Relaxed structures from a DFT study of atomic H adsorbed on Mo(110) precovered with 14.3 O per nm²

They can include metastable forms and reference structures, such as a clean host or a free molecule. Learned potentials proposed many of the starting structures, and made any amorphous part.

A slab (HMo64O16), relaxed in rev-vdW-DF2 with the first 32 atoms held:
81
Lattice="10.9074 0 0 -3.6358 10.2836 0 0 0 20" pbc="T T F"
Mo 0 0 6
Mo 2.727 0 6
Mo 5.454 0 6
Mo 8.181 0 6
Mo -0.909 2.571 6
Mo 1.818 2.571 6
Mo 4.545 2.571 6
Mo 7.272 2.571 6
Mo -1.818 5.142 6
Mo 0.909 5.142 6
Mo 3.636 5.142 6
Mo 6.363 5.142 6
Mo -2.727 7.713 6
Mo 0 7.713 6
Mo 2.727 7.713 6
Mo 5.454 7.713 6
Mo 0.909 1.285 8.226
Mo 3.636 1.285 8.226
Mo 6.363 1.285 8.226
Mo 9.089 1.285 8.226
Mo 0 3.856 8.226
Mo 2.727 3.856 8.226
Mo 5.454 3.856 8.226
Mo 8.181 3.856 8.226
Mo -0.909 6.427 8.226
Mo 1.818 6.427 8.226
Mo 4.545 6.427 8.226
Mo 7.272 6.427 8.226
Mo -1.818 8.998 8.226
Mo 0.909 8.998 8.226
Mo 3.636 8.998 8.226
Mo 6.363 8.998 8.226
Mo 0.023 7.657 10.331
Mo 0.908 5.135 10.447
Mo 3.631 5.15 10.447
Mo -1.825 5.162 10.448
Mo 2.668 7.718 10.433
Mo 5.371 7.721 10.446
Mo 2.626 0.008 10.497
Mo 5.374 0.026 10.459
Mo 8.106 0.033 10.467
Mo 10.818 0.031 10.494
Mo -0.886 2.569 10.52
Mo 1.842 2.554 10.527
Mo 4.563 2.561 10.514
Mo 7.292 2.571 10.516
Mo 6.356 5.161 10.453
Mo 8.094 7.733 10.473
H -1.082 8.218 11.718
Mo 0.465 9.027 12.602
Mo 3.227 9.003 12.604
Mo 0.057 4.031 12.689
Mo 2.781 4.025 12.693
Mo 5.505 4.012 12.691
Mo 8.232 4.028 12.684
Mo -1.099 6.531 12.715
Mo 1.649 6.53 12.695
Mo 4.375 6.516 12.716
Mo 7.083 6.519 12.727
Mo 5.94 9.022 12.651
Mo -2.344 9.048 12.766
Mo 6.825 1.362 12.939
Mo 1.359 1.391 12.977
Mo 4.094 1.363 12.954
Mo 9.547 1.385 12.957
O 1.822 10.22 13.664
O -0.899 10.258 13.726
O 4.557 10.255 13.698
O 10.891 0.01 13.777
O 5.472 2.424 13.949
O -1.276 4.921 13.895
O 1.45 4.916 13.9
O 4.177 4.899 13.909
O 6.895 4.89 13.908
O -2.451 7.42 13.946
O 0.302 7.449 13.882
O 3.024 7.452 13.89
O 5.737 7.452 13.915
O 2.749 2.449 13.959
O 8.182 2.445 13.951
O 0.003 2.472 13.963

A slab (Mo64O16), relaxed in rev-vdW-DF2 with the first 32 atoms held:
80
Lattice="10.9074 0 0 -3.6358 10.2836 0 0 0 20" pbc="T T F"
Mo 0 0 6
Mo 2.727 0 6
Mo 5.454 0 6
Mo 8.181 0 6
Mo -0.909 2.571 6
Mo 1.818 2.571 6
Mo 4.545 2.571 6
Mo 7.272 2.571 6
Mo -1.818 5.142 6
Mo 0.909 5.142 6
Mo 3.636 5.142 6
Mo 6.363 5.142 6
Mo -2.727 7.713 6
Mo 0 7.713 6
Mo 2.727 7.713 6
Mo 5.454 7.713 6
Mo 0.909 1.285 8.226
Mo 3.636 1.285 8.226
Mo 6.363 1.285 8.226
Mo 9.089 1.285 8.226
Mo 0 3.856 8.226
Mo 2.727 3.856 8.226
Mo 5.454 3.856 8.226
Mo 8.181 3.856 8.226
Mo -0.909 6.427 8.226
Mo 1.818 6.427 8.226
Mo 4.545 6.427 8.226
Mo 7.272 6.427 8.226
Mo -1.818 8.998 8.226
Mo 0.909 8.998 8.226
Mo 3.636 8.998 8.226
Mo 6.363 8.998 8.226
Mo -0.075 7.714 10.438
Mo 2.652 7.714 10.438
Mo 5.379 7.714 10.438
Mo 8.105 7.714 10.438
Mo 2.655 0.024 10.468
Mo 5.382 0.024 10.468
Mo 8.108 0.024 10.467
Mo 10.835 0.024 10.468
Mo -0.88 2.561 10.509
Mo 1.847 2.561 10.509
Mo 4.573 2.562 10.509
Mo 7.3 2.561 10.509
Mo -1.815 5.151 10.451
Mo 0.912 5.151 10.451
Mo 3.639 5.151 10.451
Mo 6.366 5.151 10.451
Mo -2.178 8.988 12.61
Mo 0.549 8.988 12.61
Mo 3.276 8.988 12.61
Mo 6.004 8.988 12.61
Mo 0.091 3.997 12.687
Mo 2.818 3.997 12.687
Mo 5.545 3.997 12.687
Mo 8.272 3.997 12.687
Mo -1.042 6.5 12.705
Mo 1.685 6.5 12.705
Mo 4.412 6.5 12.705
Mo 7.139 6.5 12.705
Mo 1.443 1.337 12.952
Mo 4.17 1.337 12.952
Mo 6.897 1.337 12.952
Mo 9.624 1.337 12.952
O -3.548 10.216 13.695
O -0.821 10.216 13.694
O 1.906 10.216 13.693
O 4.633 10.216 13.693
O 0.08 2.411 13.947
O 2.807 2.411 13.946
O 5.533 2.411 13.946
O 8.26 2.411 13.946
O -1.241 4.879 13.901
O 1.486 4.879 13.901
O 4.214 4.879 13.901
O 6.94 4.879 13.901
O -2.389 7.426 13.889
O 0.339 7.426 13.889
O 3.066 7.427 13.89
O 5.792 7.427 13.889
